Relaxed structures: I-42d ZnGeAs2(110) on Fm-3m KBr(110)

2 cells of ZnGeAs2(110) on 3 of KBr(110), with [1-10] along [1-1-2]; the film is strained by +1.5% and +0.2% in the plane and −0.6% along its normal. The learned potential PET-MAD placed the film on the substrate, for up to three pairs of terminations. DFT then relaxed up to 6 Å on each side of the interface, with the rest of the substrate held and the rest of the film rigid, and the same atoms of each slab alone.

The interface (48 As, 24 Br, 24 Ge, 24 K and 24 Zn atoms), relaxed in r2SCAN+rVV10:
144
Lattice="4.6282 6.5452 0 -9.2563 6.5452 0 0 0 56" pbc="T T F"
Br -6.93 6.542 7.314
Br -2.302 6.542 7.314
Br 2.326 6.542 7.314
K -2.32 3.267 7.377
K 2.308 3.267 7.377
K -2.32 9.812 7.377
K -9.251 6.546 9.549
K -4.623 6.546 9.549
K 0.005 6.546 9.549
Br -4.631 3.275 9.585
Br -0.002 3.275 9.585
Br -4.631 9.82 9.585
K -2.314 3.273 11.911
K 2.314 3.273 11.911
Br -6.942 6.545 11.911
Br -2.314 6.545 11.911
Br 2.314 6.545 11.911
K -2.314 9.818 11.911
K 0 0 14.225
Br -4.628 3.273 14.225
Br 0 3.273 14.225
K -4.628 6.545 14.225
K 0 6.545 14.225
Br -4.628 9.818 14.225
K -2.314 3.273 16.539
K 2.314 3.273 16.539
Br -6.942 6.545 16.539
Br -2.314 6.545 16.539
Br 2.314 6.545 16.539
K -2.314 9.818 16.539
K 0 0 18.854
Br -4.628 3.273 18.854
Br 0 3.273 18.854
K -4.628 6.545 18.854
K 0 6.545 18.854
Br -4.628 9.818 18.854
K 2.296 3.269 21.123
Br -7.053 6.571 21.119
K -2.207 9.834 21.111
K -2.374 3.278 21.205
Br -2.19 6.504 21.277
Br 2.274 6.563 21.339
Br -4.555 9.754 23.013
K -4.796 6.654 23.343
Br -4.614 3.506 23.442
K 0.032 6.957 23.734
K -4.65 12.691 23.719
Br -7.633 8.672 24.607
As -1.946 1.565 26.116
As -4.276 8.097 26.258
As -6.661 4.775 26.385
As 0.292 4.85 26.428
Ge 0.245 2.406 26.639
Zn -4.484 5.798 26.99
Zn 2.485 5.869 26.957
Ge -2.241 8.963 26.97
Zn -2.9 2.172 28.3
Zn -5.304 8.764 28.42
As -3.024 4.642 28.505
Ge -7.688 5.588 28.451
Ge -0.759 5.576 28.483
As -7.649 8.043 28.462
As -0.648 8.027 28.49
As -5.345 11.231 28.495
As -1.885 1.424 30.439
Zn 0.423 2.272 30.469
As -6.53 4.746 30.453
As 0.419 4.723 30.464
Ge -4.203 5.505 30.475
Ge 2.735 5.518 30.478
As -4.187 7.966 30.461
Zn -1.889 8.848 30.486
Ge -3.04 2.254 32.456
As -3.034 4.706 32.452
Zn -7.666 5.528 32.452
Zn -0.724 5.528 32.452
As -7.662 7.981 32.454
As -0.719 7.981 32.454
Ge -5.354 8.799 32.456
As -5.348 11.252 32.452
As -1.874 1.433 34.441
Ge 0.432 2.255 34.441
As -6.508 4.708 34.443
As 0.434 4.708 34.443
Zn -4.196 5.526 34.441
Zn 2.746 5.526 34.441
As -4.189 7.978 34.441
Ge -1.882 8.8 34.441
Zn -3.038 2.255 36.428
As -3.033 4.708 36.43
Ge -7.668 5.527 36.433
Ge -0.726 5.527 36.433
As -7.662 7.979 36.428
As -0.72 7.979 36.428
Zn -5.352 8.801 36.428
As -5.348 11.254 36.43
As -1.88 1.435 38.419
Zn 0.432 2.253 38.417
As -6.503 4.705 38.417
As 0.44 4.705 38.417
Ge -4.197 5.527 38.417
Ge 2.746 5.527 38.417
As -4.194 7.981 38.419
Zn -1.882 8.798 38.417
Ge -3.04 2.254 40.409
As -3.034 4.706 40.404
Zn -7.666 5.528 40.404
Zn -0.724 5.528 40.404
As -7.662 7.981 40.406
As -0.719 7.981 40.406
Ge -5.354 8.799 40.409
As -5.348 11.252 40.404
As -1.874 1.433 42.393
Ge 0.432 2.255 42.394
As -6.508 4.708 42.395
As 0.434 4.708 42.395
Zn -4.196 5.526 42.393
Zn 2.746 5.526 42.393
As -4.189 7.978 42.393
Ge -1.882 8.8 42.394
Zn -3.038 2.267 44.37
As -3.054 4.719 44.374
Ge -7.679 5.516 44.376
Ge -0.737 5.516 44.376
As -7.669 7.978 44.4
As -0.727 7.978 44.4
Zn -5.352 8.813 44.37
As -5.368 11.264 44.374
As -6.503 4.679 46.349
As 0.439 4.679 46.349
As -1.84 1.468 46.378
Ge -4.212 5.562 46.387
Ge 2.73 5.562 46.387
As -4.154 8.014 46.378
Zn 0.514 2.218 46.497
Zn -1.8 8.763 46.497
Zn -7.948 5.81 47.921
Zn -1.005 5.81 47.921
Ge -5.771 8.97 47.884
Ge 1.171 8.97 47.884
As -3.202 4.766 48.463
As -5.516 11.311 48.463
As -7.769 8.093 48.687
As -0.826 8.093 48.687

The strained slab of I-42d ZnGeAs2(110) alone (48 As, 24 Ge and 24 Zn atoms), relaxed in r2SCAN+rVV10:
96
Lattice="4.6282 6.5452 0 -9.2563 6.5452 0 0 0 35.84" pbc="T T F"
As -1.991 1.568 6.653
As -4.305 8.114 6.654
As -6.671 4.766 6.883
As 0.272 4.766 6.883
Ge 0.028 2.412 7.449
Zn -4.502 5.836 7.433
Zn 2.441 5.835 7.433
Ge -2.286 8.958 7.449
Zn -2.943 2.235 8.86
Zn -5.258 8.78 8.861
As -3.045 4.692 8.985
Ge -7.691 5.554 8.956
Ge -0.749 5.554 8.957
As -7.614 8.008 8.957
As -0.672 8.009 8.957
As -5.359 11.237 8.985
As -1.883 1.427 10.946
As -4.198 7.972 10.946
Zn 0.43 2.281 10.97
As -6.525 4.727 10.959
As 0.418 4.727 10.959
Ge -4.207 5.517 10.974
Ge 2.735 5.517 10.974
Zn -1.884 8.826 10.97
As -3.034 4.708 12.947
Zn -7.667 5.53 12.947
Zn -0.725 5.53 12.947
As -7.662 7.983 12.95
As -0.72 7.983 12.95
As -5.348 11.253 12.947
Ge -3.04 2.256 12.952
Ge -5.354 8.801 12.952
As -1.875 1.434 14.937
Ge 0.431 2.257 14.937
As -6.508 4.71 14.939
As 0.434 4.71 14.939
Zn -4.197 5.527 14.936
Zn 2.745 5.527 14.936
As -4.189 7.98 14.937
Ge -1.883 8.802 14.937
Zn -3.038 2.257 16.923
As -3.034 4.71 16.926
Ge -7.668 5.528 16.928
Ge -0.726 5.528 16.928
As -7.662 7.981 16.924
As -0.72 7.981 16.924
Zn -5.353 8.803 16.923
As -5.348 11.255 16.926
As -1.88 1.437 18.915
Zn 0.431 2.255 18.913
As -6.503 4.707 18.913
As 0.439 4.707 18.913
Ge -4.197 5.529 18.913
Ge 2.745 5.529 18.913
As -4.194 7.982 18.915
Zn -1.883 8.8 18.913
Ge -3.04 2.256 20.905
As -3.034 4.708 20.9
Zn -7.667 5.53 20.9
Zn -0.725 5.53 20.9
As -7.662 7.983 20.902
As -0.72 7.983 20.902
Ge -5.354 8.801 20.905
As -5.348 11.253 20.9
As -1.875 1.434 22.889
Ge 0.431 2.257 22.889
As -6.508 4.71 22.891
As 0.434 4.71 22.891
Zn -4.197 5.527 22.889
Zn 2.745 5.527 22.889
As -4.189 7.98 22.889
Ge -1.883 8.802 22.889
Zn -3.039 2.269 24.865
As -3.055 4.721 24.869
Ge -7.679 5.518 24.872
Ge -0.737 5.518 24.872
As -7.67 7.979 24.896
As -0.727 7.979 24.896
Zn -5.353 8.814 24.865
As -5.369 11.266 24.869
As -6.503 4.681 26.845
As 0.439 4.681 26.845
As -1.841 1.47 26.874
Ge -4.213 5.564 26.882
Ge 2.73 5.564 26.882
As -4.155 8.015 26.874
Zn 0.513 2.22 26.993
Zn -1.801 8.765 26.993
Zn -7.948 5.812 28.416
Zn -1.006 5.812 28.416
Ge -5.772 8.972 28.379
Ge 1.171 8.972 28.379
As -3.203 4.768 28.959
As -5.517 11.313 28.959
As -7.769 8.095 29.183
As -0.827 8.095 29.183
